Relaxed point defects in LiAl2SbTe2 (I-4m2)

Each is one defect in a periodic cell, named by the atoms that it adds and removes. Nearby atoms may have rearranged, and its site needn't be the most stable one. Unless it was free, the lattice is the bulk crystal's, which may come from another functional.

One interstitial Sb atom (Al18Li9Sb10Te18, charge -1), loosely relaxed in r2SCAN+rVV10:
55
Lattice="12.8937 0 0 0 12.8937 0 6.4468 6.4468 9.5397" pbc="T T T"
Li 4.253 4.19 0.023
Li 12.895 4.248 0.019
Li 4.229 8.507 0.053
Li 12.849 8.563 0.072
Li 4.176 12.759 0.104
Li 12.915 12.853 0.062
Te 7.706 11.294 0.486
Te 4.358 2.067 1.709
Te 12.984 2.123 1.711
Te 8.575 6.156 1.652
Te 4.288 6.342 1.699
Te 12.909 6.4 1.701
Te 4.297 10.625 1.736
Te 13.15 10.723 1.686
Te 8.71 2.044 1.785
Sb 9.137 9.768 2.312
Al 6.694 10.722 2.968
Al 6.458 6.399 3.241
Al 10.722 6.45 3.22
Al 15.045 6.4 3.271
Al 2.276 10.67 3.312
Al 11.128 10.916 3.314
Al 6.511 14.988 3.266
Al 15.113 14.991 3.29
Al 10.854 15.085 3.284
Sb 6.437 8.615 4.702
Sb 6.539 12.776 4.701
Sb 6.449 4.258 4.803
Sb 10.762 4.326 4.822
Sb 15.041 4.256 4.849
Sb 15.085 8.528 4.849
Sb 10.781 8.62 4.762
Sb 15.107 12.837 4.833
Sb 10.855 12.979 4.866
Al 4.391 8.488 6.332
Al 8.583 8.61 6.262
Al 12.889 8.636 6.293
Al 4.406 12.804 6.306
Al 8.631 12.885 6.312
Al 8.594 4.295 6.354
Al 12.965 12.886 6.395
Al 4.312 17.113 6.373
Al 12.885 17.161 6.409
Te 12.642 6.536 7.797
Te 17.246 6.38 7.915
Te 8.55 6.481 7.862
Te 8.594 10.745 7.866
Te 12.885 10.727 7.918
Te 17.212 10.664 7.884
Te 17.204 14.946 7.888
Te 8.564 15.031 7.889
Te 12.852 14.981 7.93
Li 14.986 7.091 9.059
Li 15.048 10.513 9.535
Li 15.016 14.923 9.526

One interstitial Sb atom (Al18Li9Sb10Te18, charge -3), loosely relaxed in r2SCAN+rVV10:
55
Lattice="12.8937 0 0 0 12.8937 0 6.4468 6.4468 9.5397" pbc="T T T"
Li 8.55 4.016 0.017
Li 4.332 4.211 0.019
Li 0.036 4.273 0.041
Li 4.151 8.465 0.118
Li 12.831 8.547 0.093
Te 7.64 11.227 0.149
Li 12.867 12.943 0.096
Li 4.09 12.887 0.153
Te 8.545 6.081 1.714
Te 4.291 10.682 1.669
Te 13.104 10.763 1.673
Te 4.298 2.141 1.821
Te 12.954 2.191 1.795
Te 4.287 6.338 1.764
Te 12.913 6.402 1.755
Te 8.683 1.995 1.853
Sb 9.014 9.798 2.19
Al 6.648 10.724 2.995
Al 11.012 10.927 3.248
Al 10.743 6.316 3.289
Al 15.032 6.324 3.328
Al 6.45 6.414 3.263
Al 2.277 10.716 3.278
Al 6.485 15.024 3.311
Al 10.832 2.32 3.395
Al 15.056 15.125 3.402
Sb 6.437 8.637 4.74
Sb 10.736 8.617 4.657
Sb 6.51 12.792 4.738
Sb 15.092 8.554 4.794
Sb 15.087 12.875 4.824
Sb 10.828 12.986 4.838
Sb 6.461 4.289 4.86
Sb 14.895 4.313 5.047
Sb 10.984 4.361 5.06
Al 12.856 8.709 6.177
Al 4.358 8.547 6.332
Al 8.615 8.625 6.273
Al 4.367 12.838 6.334
Al 8.627 12.898 6.328
Al 8.665 4.31 6.356
Al 12.94 12.848 6.376
Al 17.174 17.176 6.384
Al 13.006 17.183 7.084
Te 12.916 10.714 7.844
Te 8.491 6.485 7.881
Te 17.196 6.461 7.933
Te 12.466 6.895 7.856
Te 17.208 10.699 7.915
Te 8.62 10.754 7.879
Te 8.541 15.046 7.907
Te 17.174 14.982 7.907
Te 12.785 14.653 8.129
Li 14.876 7.155 9.045
Li 15.011 14.707 9.534

One interstitial Sb atom (Al18Li9Sb10Te18, charge +2, atomic moments summing to 0.5 μB), relaxed in r2SCAN+rVV10:
55
Lattice="12.8937 0 0 0 12.8937 0 6.4468 6.4468 9.5397" pbc="T T T"
Li 4.256 4.265 0.016
Li 4.264 8.551 0.028
Li 4.249 12.849 0.017
Sb 10.818 8.516 1.464
Te 4.337 2.12 1.634
Te 8.644 2.13 1.637
Te 12.92 2.117 1.637
Te 8.672 6.327 1.743
Te 4.334 6.43 1.665
Te 4.314 10.703 1.651
Te 8.62 10.78 1.68
Te 12.899 10.768 1.671
Te 12.902 6.335 1.754
Al 2.184 2.149 3.166
Al 6.478 2.17 3.167
Al 2.206 10.721 3.235
Al 6.414 10.75 3.235
Al 10.776 15.036 3.184
Al 2.242 6.492 3.274
Al 6.425 6.499 3.262
Al 10.751 10.789 3.361
Al 10.774 6.358 3.48
Sb 6.493 4.314 4.728
Sb 15.018 4.298 4.714
Sb 6.474 12.933 4.732
Sb 15.013 12.904 4.72
Sb 6.462 8.635 4.799
Sb 15.018 8.623 4.815
Sb 10.755 12.953 4.81
Sb 10.766 4.189 4.873
Sb 10.743 8.613 4.936
Al 4.297 4.422 6.187
Al 4.288 12.889 6.223
Al 8.578 4.339 6.347
Al 4.295 8.652 6.318
Al 8.585 12.917 6.316
Al 12.911 12.915 6.332
Al 12.94 4.326 6.363
Al 8.545 8.637 6.426
Al 12.922 8.628 6.442
Te 17.083 15.127 7.685
Te 17.158 6.492 7.82
Te 17.174 10.815 7.841
Te 8.649 15.07 7.848
Te 8.56 6.463 7.914
Te 12.859 6.455 7.929
Te 8.567 10.822 7.913
Te 12.864 10.816 7.925
Te 12.814 15.063 7.871
Li 6.489 14.929 9.231
Li 14.888 14.965 9.414
Li 19.254 6.448 9.469
Li 15.044 6.456 9.478
Li 15.047 10.671 9.467
Li 19.271 10.669 9.485

One interstitial Al atom (Al19Li9Sb9Te18, charge +3), relaxed in r2SCAN+rVV10:
55
Lattice="12.8937 0 0 0 12.8937 0 6.4468 6.4468 9.5397" pbc="T T T"
Li 4.233 4.227 0.012
Li 12.862 4.212 0.012
Li 4.226 12.893 0.019
Li 12.862 12.879 0.022
Te 4.319 6.421 1.624
Te 12.958 6.416 1.617
Te 4.311 10.731 1.645
Te 12.942 10.716 1.642
Te 4.315 2.127 1.66
Te 8.617 2.131 1.666
Te 12.928 2.115 1.663
Te 8.632 6.423 1.742
Te 8.624 10.795 1.778
Al 6.442 2.173 3.19
Al 10.788 2.163 3.187
Al 2.184 6.408 3.198
Al 8.619 8.604 3.189
Al 2.173 10.805 3.212
Al 2.171 15.052 3.21
Al 6.313 6.363 3.279
Al 10.945 6.354 3.268
Al 6.306 10.895 3.296
Al 10.933 10.889 3.293
Sb 15.056 8.607 4.697
Sb 6.45 4.27 4.815
Sb 10.755 4.262 4.809
Sb 15.046 4.3 4.767
Sb 6.425 8.629 4.783
Sb 10.78 8.619 4.782
Sb 15.041 12.927 4.778
Sb 6.439 12.996 4.838
Sb 10.751 12.988 4.837
Al 4.275 4.317 6.323
Al 8.601 4.337 6.347
Al 12.918 4.311 6.325
Al 12.919 12.972 6.343
Al 17.156 12.977 6.34
Al 8.597 8.646 6.425
Al 13.045 8.636 6.411
Al 17.051 8.642 6.419
Al 8.592 12.97 6.367
Te 8.553 6.489 7.884
Te 12.801 6.484 7.859
Te 17.204 6.483 7.866
Te 8.557 10.814 7.891
Te 12.807 10.795 7.863
Te 17.204 10.808 7.872
Te 8.579 15.113 7.913
Te 12.863 15.099 7.913
Te 17.186 15.104 7.908
Li 14.989 6.564 9.378
Li 14.99 10.571 9.386
Li 15.019 15.059 9.444
Li 10.714 15.021 9.538
Li 19.319 15.011 9.529

Te in place of one Li atom (Al18Li8Sb9Te19, charge +1), loosely relaxed in r2SCAN+rVV10:
54
Lattice="12.8937 0 0 0 12.8937 0 6.4468 6.4468 9.5397" pbc="T T T"
Li 8.459 12.879 0.031
Te 12.046 12.623 0.632
Te 4.345 2.106 1.611
Te 8.6 2.151 1.648
Te 12.94 6.268 1.636
Te 4.363 6.415 1.61
Te 8.654 6.428 1.627
Te 4.43 10.742 1.623
Te 8.691 10.725 1.628
Te 12.866 2.222 1.745
Te 13.106 10.323 2.027
Al 2.222 6.412 3.149
Al 6.46 2.179 3.206
Al 6.495 6.476 3.171
Al 10.776 6.458 3.196
Al 6.556 10.781 3.18
Al 2.289 15.008 3.231
Al 2.45 10.749 3.334
Al 10.76 10.768 3.263
Al 10.639 15.096 3.299
Sb 6.467 4.343 4.735
Sb 15.029 4.293 4.734
Sb 15.079 8.539 4.745
Sb 6.527 8.638 4.704
Sb 6.496 12.929 4.749
Sb 10.726 4.36 4.8
Sb 10.764 8.595 4.757
Sb 10.781 12.927 4.78
Sb 15.097 12.916 4.815
Al 4.376 8.75 6.203
Al 4.313 4.337 6.256
Al 12.885 4.326 6.321
Al 8.573 4.393 6.348
Al 8.639 8.603 6.299
Al 12.905 8.615 6.3
Al 8.622 12.947 6.324
Al 12.916 12.922 6.342
Al 4.373 13.003 6.335
Te 16.863 6.611 7.66
Te 8.626 10.781 7.829
Te 17.15 10.826 7.832
Te 8.436 6.54 7.851
Te 12.789 6.479 7.862
Te 12.895 10.762 7.854
Te 8.615 15.107 7.861
Te 12.906 15.08 7.87
Te 17.214 15.16 7.895
Li 6.438 10.657 9.34
Li 10.588 6.406 9.459
Li 10.735 10.706 9.505
Li 15.017 10.726 9.52
Li 6.481 14.892 9.493
Li 10.739 15.015 9.521
Li 15.038 15.012 9.525

Te in place of one Li atom (Al18Li8Sb9Te19, charge -1), loosely relaxed in r2SCAN+rVV10:
54
Lattice="12.8937 0 0 0 12.8937 0 6.4468 6.4468 9.5397" pbc="T T T"
Li 4.154 0.045 0.042
Li 4.323 4.289 0.048
Li 8.618 4.253 0.02
Li 0.022 8.357 0.017
Li 4.29 8.549 0.027
Li 8.58 8.512 0.038
Li 0.062 4.112 0.051
Te 12.947 10.581 1.624
Te 8.648 10.731 1.622
Te 4.383 10.752 1.631
Te 12.984 1.926 1.658
Te 8.648 2.136 1.716
Te 4.346 2.171 1.737
Te 13.008 6.275 1.743
Te 4.373 6.44 1.74
Te 8.653 6.4 1.736
Al 2.186 10.856 3.11
Al 10.793 10.723 3.188
Al 6.549 10.81 3.165
Al 10.851 15.039 3.208
Al 6.493 2.231 3.285
Al 10.828 6.414 3.259
Al 15.141 6.404 3.342
Al 6.497 6.459 3.307
Al 15.041 15.095 3.266
Sb 6.6 8.704 4.719
Sb 15.004 8.73 4.652
Sb 10.807 4.276 4.809
Sb 10.811 8.598 4.768
Sb 6.502 12.932 4.765
Sb 10.793 12.877 4.757
Sb 15.087 12.912 4.769
Sb 15.173 4.26 4.93
Sb 6.459 4.352 4.908
Al 4.4 9.115 6.051
Al 4.344 12.941 6.306
Al 8.648 12.942 6.325
Al 12.936 12.889 6.322
Al 12.941 4.321 6.372
Al 8.661 4.401 6.38
Al 8.695 8.644 6.355
Al 12.935 8.599 6.352
Al 17.314 17.241 6.658
Te 16.345 7.004 7.026
Te 12.758 6.463 7.946
Te 8.512 6.559 7.899
Te 8.643 10.809 7.895
Te 12.924 10.758 7.899
Te 17.255 10.9 7.924
Te 17.196 14.926 7.944
Te 12.896 15.031 7.897
Te 8.611 15.091 7.89
Te 17.881 18.505 8.961
Li 15.142 6.438 9.517

Te in place of one Li atom (Al18Li8Sb9Te19, charge -3), loosely relaxed in r2SCAN+rVV10:
54
Lattice="12.8937 0 0 0 12.8937 0 6.4468 6.4468 9.5397" pbc="T T T"
Li 8.604 4.239 0.029
Li 4.332 4.283 0.042
Li 8.514 8.473 0.039
Li 4.284 8.583 0.034
Li 8.452 12.882 0.03
Li 0.085 4.069 0.055
Li 4.042 12.922 0.062
Te 13.127 10.432 1.639
Te 8.417 10.691 1.564
Te 13.008 1.896 1.702
Te 8.629 2.129 1.74
Te 12.953 6.23 1.732
Te 4.346 6.44 1.728
Te 4.301 10.762 1.695
Te 4.343 2.176 1.764
Te 8.583 6.39 1.755
Al 10.783 10.846 2.876
Al 10.786 6.47 3.234
Al 6.449 10.777 3.208
Al 15.071 10.825 3.249
Al 10.859 15.049 3.212
Al 15.054 2.253 3.321
Al 6.434 6.425 3.338
Al 15.122 6.368 3.334
Al 6.477 15.127 3.323
Sb 10.788 8.735 4.636
Sb 15.009 8.655 4.725
Sb 10.824 12.84 4.682
Sb 10.808 4.315 4.775
Sb 6.532 8.669 4.765
Sb 6.487 12.917 4.796
Sb 15.091 12.946 4.834
Sb 6.382 4.341 4.968
Sb 15.23 4.29 4.978
Al 4.359 9.071 6.166
Al 8.65 4.403 6.331
Al 8.712 8.619 6.283
Al 12.855 8.622 6.306
Al 8.696 12.894 6.272
Al 12.889 12.902 6.332
Al 12.95 4.348 6.35
Al 4.352 13.002 6.376
Al 17.303 17.306 6.893
Te 16.309 7.006 7.252
Te 8.658 15.058 7.805
Te 12.622 6.463 7.908
Te 8.418 6.55 7.859
Te 8.664 10.775 7.857
Te 12.92 10.753 7.877
Te 12.889 15.077 7.875
Te 17.267 10.936 7.974
Te 17.226 14.91 8.108
Te 17.817 18.563 9.325
Li 6.582 14.727 9.521

Te in place of one Li atom (Al18Li8Sb9Te19, charge +2, atomic moments summing to 0.6 μB), relaxed in r2SCAN+rVV10:
54
Lattice="12.8937 0 0 0 12.8937 0 6.4468 6.4468 9.5397" pbc="T T T"
Li 4.196 12.84 0.067
Te 12.269 12.715 0.381
Te 4.346 2.135 1.625
Te 8.604 2.149 1.625
Te 4.343 6.42 1.623
Te 8.642 6.445 1.624
Te 8.759 10.749 1.623
Te 12.886 2.277 1.738
Te 12.91 6.288 1.657
Te 4.45 10.703 1.652
Te 13.099 10.399 1.967
Al 6.474 2.171 3.2
Al 2.202 6.417 3.152
Al 10.745 6.426 3.202
Al 6.487 6.477 3.16
Al 6.605 10.799 3.176
Al 2.297 15.017 3.247
Al 10.763 10.7 3.323
Al 2.441 10.751 3.333
Al 10.62 15.053 3.29
Sb 6.445 4.343 4.721
Sb 14.993 4.303 4.735
Sb 15.027 8.546 4.736
Sb 6.512 8.641 4.691
Sb 10.709 4.323 4.807
Sb 10.754 8.532 4.812
Sb 6.508 12.932 4.752
Sb 10.796 12.895 4.787
Sb 15.098 12.917 4.812
Al 4.286 4.325 6.228
Al 4.34 8.814 6.156
Al 12.868 4.305 6.339
Al 8.578 8.64 6.317
Al 12.9 8.615 6.346
Al 8.627 12.921 6.326
Al 4.374 13.023 6.325
Al 8.53 17.169 6.333
Al 12.93 12.921 6.352
Te 16.857 6.641 7.581
Te 17.134 10.85 7.82
Te 8.54 6.473 7.879
Te 12.756 6.461 7.879
Te 8.612 10.772 7.867
Te 12.886 10.767 7.871
Te 8.605 15.056 7.893
Te 12.911 15.071 7.886
Te 17.214 15.176 7.884
Li 6.401 10.716 9.341
Li 10.738 10.723 9.519
Li 15.014 10.744 9.522
Li 6.448 14.885 9.506
Li 10.752 15.007 9.526
Li 15.053 15.031 9.524
Li 14.91 19.327 9.537

Sb in place of one Li atom (Al18Li8Sb10Te18, charge -2), loosely relaxed in r2SCAN+rVV10:
54
Lattice="12.8937 0 0 0 12.8937 0 6.4468 6.4468 9.5397" pbc="T T T"
Li 0.126 4.057 0.027
Li 4.318 4.317 0.002
Li 8.55 4.264 0.005
Li 8.234 0.105 0.065
Te 8.391 10.704 1.474
Te 4.398 10.795 1.553
Te 13.04 1.929 1.721
Te 4.332 2.216 1.742
Te 4.367 6.454 1.732
Te 8.584 2.195 1.766
Te 13.065 6.174 1.773
Te 8.601 6.385 1.76
Te 13.304 10.136 1.831
Al 10.83 11.009 2.499
Al 10.847 2.22 3.196
Al 10.838 6.516 3.226
Al 2.404 10.847 3.225
Al 6.449 10.766 3.165
Al 15.077 2.322 3.348
Al 6.459 6.438 3.348
Al 6.434 15.134 3.347
Al 15.178 6.418 3.399
Sb 10.792 8.856 4.465
Sb 10.792 12.841 4.539
Sb 10.815 4.367 4.768
Sb 6.523 8.675 4.767
Sb 15.152 8.716 4.764
Sb 6.449 12.893 4.768
Sb 15.126 12.965 4.776
Sb 6.392 4.343 4.996
Sb 15.297 4.335 5.07
Al 12.864 8.724 6.148
Al 8.779 8.634 6.189
Al 8.689 12.878 6.188
Al 12.886 12.903 6.191
Al 8.666 4.397 6.338
Al 12.959 4.389 6.317
Al 4.4 8.88 6.301
Al 4.326 12.895 6.377
Al 17.442 17.279 7.024
Te 16.509 6.872 7.625
Te 8.381 6.593 7.809
Te 12.603 6.611 7.773
Te 8.665 10.779 7.798
Te 12.901 10.811 7.81
Te 8.648 15.028 7.768
Te 12.834 15.043 7.78
Te 17.249 10.849 7.997
Te 17.165 14.842 8.061
Li 10.491 6.566 9.525
Li 6.561 14.667 9.471
Li 14.884 14.874 9.536
Li 10.714 14.995 9.535
Sb 18.249 18.322 9.513

Sb in place of one Li atom (Al18Li8Sb10Te18, charge -4), loosely relaxed in r2SCAN+rVV10:
54
Lattice="12.8937 0 0 0 12.8937 0 6.4468 6.4468 9.5397" pbc="T T T"
Li 0.09 8.413 0.041
Li 4.01 0.11 0.108
Li 12.963 4.151 0.126
Li 4.316 4.264 0.126
Li 8.708 4.259 0.083
Li 8.64 8.484 0.081
Li 4.286 8.635 0.068
Te 8.526 2.023 1.525
Te 13.177 1.944 1.594
Te 12.942 10.644 1.601
Te 8.52 10.624 1.723
Te 4.299 10.825 1.738
Te 12.972 6.345 1.794
Te 8.656 6.393 1.812
Te 4.347 6.481 1.776
Te 4.319 2.186 1.865
Al 10.831 13.46 1.985
Al 10.788 11.007 3.187
Al 14.956 10.992 3.179
Al 6.471 10.782 3.268
Al 6.56 15.098 3.269
Al 6.484 6.436 3.358
Al 10.815 6.361 3.448
Al 15.099 6.482 3.392
Al 15.001 15.167 3.388
Sb 10.795 3.98 4.56
Sb 10.799 8.723 4.714
Sb 14.939 8.841 4.658
Sb 6.523 8.668 4.82
Sb 6.576 12.939 4.824
Sb 6.462 4.315 4.939
Sb 15.041 12.995 4.926
Sb 10.908 13.051 4.875
Sb 15.128 4.368 5.028
Al 4.291 9.113 6.11
Al 8.806 4.43 6.242
Al 12.749 4.35 6.292
Al 4.392 12.99 6.336
Al 8.712 8.626 6.358
Al 12.897 8.625 6.39
Al 8.772 12.941 6.377
Al 12.881 12.927 6.556
Al 17.281 17.341 6.749
Te 16.09 7.154 7.19
Te 12.57 6.447 7.917
Te 8.445 6.513 7.857
Te 8.646 10.779 7.939
Te 17.299 10.95 7.948
Te 8.642 15.147 7.871
Te 12.976 10.715 8.045
Te 17.251 14.955 7.986
Te 12.947 15.179 8.006
Sb 17.794 18.687 8.98
Li 14.848 19.116 9.504

Sb in place of one Li atom (Al18Li8Sb10Te18, charge +1, atomic moments summing to 0.5 μB), relaxed in r2SCAN+rVV10:
54
Lattice="12.8937 0 0 0 12.8937 0 6.4468 6.4468 9.5397" pbc="T T T"
Sb 12.062 12.661 0.502
Te 4.351 2.111 1.621
Te 8.625 2.155 1.635
Te 12.914 6.32 1.645
Te 4.349 6.414 1.622
Te 8.648 6.446 1.627
Te 4.449 10.726 1.64
Te 8.746 10.749 1.629
Te 12.907 2.244 1.733
Te 13.108 10.378 1.95
Al 6.481 2.171 3.194
Al 2.197 6.431 3.154
Al 10.762 6.441 3.207
Al 6.49 6.474 3.168
Al 6.594 10.786 3.179
Al 2.278 15.024 3.231
Al 2.425 10.749 3.316
Al 10.795 10.711 3.296
Al 10.674 15.079 3.283
Sb 6.46 4.335 4.727
Sb 15.003 4.303 4.727
Sb 6.536 8.637 4.705
Sb 15.069 8.563 4.735
Sb 6.513 12.929 4.749
Sb 10.704 4.34 4.817
Sb 10.754 8.55 4.812
Sb 10.805 12.904 4.771
Sb 15.109 12.919 4.802
Al 4.287 4.34 6.222
Al 4.358 8.777 6.168
Al 12.875 4.318 6.329
Al 12.921 8.606 6.32
Al 8.641 12.922 6.318
Al 12.938 12.918 6.339
Al 4.378 13.008 6.325
Al 8.539 4.343 6.369
Al 8.602 8.589 6.353
Te 16.852 6.622 7.584
Te 17.163 10.834 7.824
Te 8.353 6.487 7.947
Te 12.763 6.467 7.88
Te 8.613 10.773 7.858
Te 12.896 10.763 7.861
Te 8.614 15.066 7.878
Te 12.915 15.072 7.876
Te 17.22 15.173 7.872
Li 6.419 10.7 9.388
Li 10.741 10.708 9.516
Li 15.029 10.743 9.515
Li 6.459 14.904 9.497
Li 10.754 15.013 9.528
Li 15.058 15.036 9.522
Li 10.577 19.283 9.511
Li 14.919 19.334 9.534

Sb in place of one Li atom (Al18Li8Sb10Te18, charge -1, atomic moments summing to 0.4 μB), loosely relaxed in r2SCAN+rVV10:
54
Lattice="12.8937 0 0 0 12.8937 0 6.4468 6.4468 9.5397" pbc="T T T"
Li 4.024 0.071 0.009
Li 0.076 4.043 0.003
Li 4.314 4.312 0.002
Li 4.288 8.566 0
Li 8.245 0.097 0.058
Te 8.563 10.744 1.53
Te 4.422 10.783 1.598
Te 12.993 1.885 1.671
Te 4.327 2.195 1.707
Te 8.595 2.198 1.732
Te 13.027 6.177 1.738
Te 8.634 6.421 1.714
Te 4.366 6.456 1.704
Te 13.256 10.179 1.843
Al 10.876 10.904 2.84
Al 10.828 2.204 3.186
Al 10.829 6.49 3.225
Al 6.524 10.789 3.17
Al 6.442 2.231 3.296
Al 15.063 2.274 3.277
Al 2.261 6.418 3.333
Al 6.485 6.463 3.282
Al 2.401 10.833 3.266
Sb 10.776 8.758 4.602
Sb 10.809 12.892 4.641
Sb 6.533 8.676 4.743
Sb 10.8 4.346 4.771
Sb 15.113 8.68 4.757
Sb 6.477 12.919 4.762
Sb 15.117 12.973 4.778
Sb 6.438 4.358 4.903
Sb 15.235 4.321 4.969
Al 12.879 8.698 6.227
Al 4.385 8.898 6.238
Al 8.674 12.89 6.241
Al 8.65 4.376 6.346
Al 12.948 4.38 6.314
Al 8.705 8.621 6.272
Al 4.34 12.95 6.348
Al 12.919 12.93 6.257
Al 17.392 17.325 6.766
Te 16.531 6.861 7.586
Te 12.607 6.569 7.815
Te 8.643 10.779 7.836
Te 12.905 10.813 7.84
Te 8.645 15.041 7.809
Te 12.87 15.078 7.826
Te 8.317 6.539 7.87
Te 17.238 10.874 7.942
Te 17.192 14.964 7.992
Li 15.019 10.732 9.537
Li 6.534 14.675 9.472
Li 14.959 14.947 9.534
Sb 18.2 18.284 9.477

Sb in place of one Li atom (Al18Li8Sb10Te18, charge -3, atomic moments summing to 0.4 μB), relaxed in r2SCAN+rVV10:
54
Lattice="12.8937 0 0 0 12.8937 0 6.4468 6.4468 9.5397" pbc="T T T"
Li 8.601 4.313 0.043
Li 4.28 8.584 0.046
Li 8.432 12.803 0.002
Li 4.062 0.105 0.114
Li 12.956 4.2 0.097
Li 4.288 4.285 0.106
Li 0.082 8.436 0.052
Li 8.573 8.509 0.079
Te 13.222 1.979 1.552
Te 8.541 2.121 1.577
Te 8.59 10.698 1.716
Te 12.933 10.652 1.676
Te 4.335 10.789 1.699
Te 4.338 2.201 1.839
Te 8.623 6.419 1.816
Te 12.976 6.353 1.804
Te 4.337 6.47 1.787
Al 10.867 13.622 1.991
Al 15.029 10.936 3.187
Al 6.533 2.242 3.305
Al 6.494 10.79 3.251
Al 10.788 10.758 3.275
Al 15.036 2.285 3.373
Al 10.799 6.277 3.4
Al 6.462 6.436 3.376
Al 15.103 6.452 3.407
Sb 10.794 3.939 4.581
Sb 14.961 8.803 4.69
Sb 10.829 12.978 4.713
Sb 10.778 8.566 4.778
Sb 6.522 8.683 4.813
Sb 6.521 12.948 4.811
Sb 15.068 12.984 4.87
Sb 6.443 4.341 4.994
Sb 15.142 4.346 5.047
Al 4.304 9.13 6.129
Al 12.758 4.347 6.286
Al 8.806 4.418 6.257
Al 8.72 12.951 6.319
Al 8.674 8.61 6.391
Al 12.894 8.609 6.394
Al 12.869 12.933 6.39
Al 4.361 13.004 6.368
Al 17.267 17.364 6.815
Te 16.212 7.099 7.213
Te 12.631 6.446 7.934
Te 8.485 6.495 7.886
Te 8.635 10.805 7.901
Te 8.636 15.12 7.859
Te 12.902 15.112 7.931
Te 12.897 10.767 7.952
Te 17.249 10.956 7.975
Te 17.221 14.973 8.027
Sb 17.93 18.754 9.095

Li in place of one Te atom (Al18Li10Sb9Te17, charge +3), relaxed in r2SCAN+rVV10:
54
Lattice="12.8937 0 0 0 12.8937 0 6.4468 6.4468 9.5397" pbc="T T T"
Li 4.346 4.343 0.038
Li 4.29 12.874 0.001
Li 8.535 12.86 0.017
Li 12.823 0.386 0.125
Li 8.505 4.342 0.053
Li 4.236 8.626 0.08
Li 8.559 8.622 0.065
Li 12.832 8.554 0.234
Te 4.417 2.163 1.664
Te 8.576 2.16 1.675
Te 12.936 6.37 1.747
Te 4.363 6.466 1.68
Te 8.617 6.466 1.683
Te 4.354 10.792 1.679
Te 8.594 10.779 1.69
Te 12.917 10.994 1.676
Al 6.484 6.52 3.246
Al 2.236 6.56 3.211
Al 10.735 6.566 3.209
Al 2.23 10.825 3.209
Al 10.711 10.824 3.214
Al 6.466 10.796 3.26
Al 6.483 15.077 3.318
Al 2.735 15.111 3.595
Al 10.211 15.128 3.629
Sb 6.458 4.377 4.829
Sb 14.991 4.432 4.795
Sb 10.806 4.458 4.82
Sb 6.453 8.655 4.802
Sb 10.767 8.688 4.774
Sb 15.048 8.688 4.771
Sb 6.454 12.924 4.854
Sb 10.751 12.924 4.86
Sb 15.049 12.923 4.854
Al 8.653 4.4 6.345
Al 17.134 4.384 6.325
Al 4.304 8.686 6.325
Al 8.603 8.682 6.312
Al 12.905 8.718 6.321
Al 12.901 4.371 6.447
Al 17.22 12.949 6.433
Al 8.573 12.957 6.432
Al 12.898 13.043 6.419
Te 8.551 6.549 7.933
Te 17.17 6.529 7.926
Te 12.878 6.584 7.887
Te 8.664 10.781 7.929
Te 12.89 10.857 7.881
Te 17.18 15.172 7.949
Te 17.109 10.781 7.956
Te 8.534 15.177 7.958
Te 12.851 15.154 7.979
Li 6.441 17.325 8.241
Li 6.446 11.063 9.3

Li in place of one Te atom (Al18Li10Sb9Te17, charge -1), loosely relaxed in r2SCAN+rVV10:
54
Lattice="12.8937 0 0 0 12.8937 0 6.4468 6.4468 9.5397" pbc="T T T"
Li 4.327 4.318 0.04
Li 8.533 4.302 0.034
Li 8.544 8.648 0.042
Li 4.305 8.651 0.036
Li 4.321 0.067 0.079
Li 8.504 0.05 0.058
Li 12.836 8.574 0.157
Li 12.913 3.921 0.461
Li 12.965 0.799 1.109
Te 4.505 2.216 1.684
Te 8.634 2.192 1.692
Te 12.896 6.391 1.725
Te 4.332 6.505 1.71
Te 8.612 6.495 1.705
Te 4.331 10.791 1.73
Te 8.589 10.789 1.735
Te 12.876 10.942 1.744
Al 1.957 2.185 2.635
Al 11.088 2.173 2.876
Al 6.566 2.208 3.25
Al 6.471 6.504 3.273
Al 10.732 6.481 3.304
Al 15.067 6.483 3.275
Al 6.457 10.827 3.314
Al 10.688 10.87 3.349
Al 15.084 10.861 3.306
Sb 15.004 4.205 4.597
Sb 10.772 4.246 4.702
Sb 15.05 13.109 4.691
Sb 6.479 4.362 4.839
Sb 6.45 8.655 4.848
Sb 10.715 8.663 4.842
Sb 15.028 8.664 4.806
Sb 10.714 13.081 4.796
Sb 6.467 12.978 4.866
Al 17.08 4.34 6.217
Al 12.916 4.36 6.249
Al 8.706 4.414 6.327
Al 12.909 12.997 6.268
Al 17.156 12.964 6.348
Al 8.574 8.7 6.447
Al 12.88 8.684 6.369
Al 17.175 8.678 6.382
Al 8.613 12.964 6.427
Te 12.865 6.492 7.845
Te 17.128 6.469 7.886
Te 12.884 10.874 7.857
Te 12.886 15.14 7.869
Te 17.173 15.169 7.913
Te 8.54 6.54 8.02
Te 8.519 10.821 8.045
Te 17.224 10.801 7.979
Te 8.548 15.192 7.968
Li 6.405 17.713 8.391
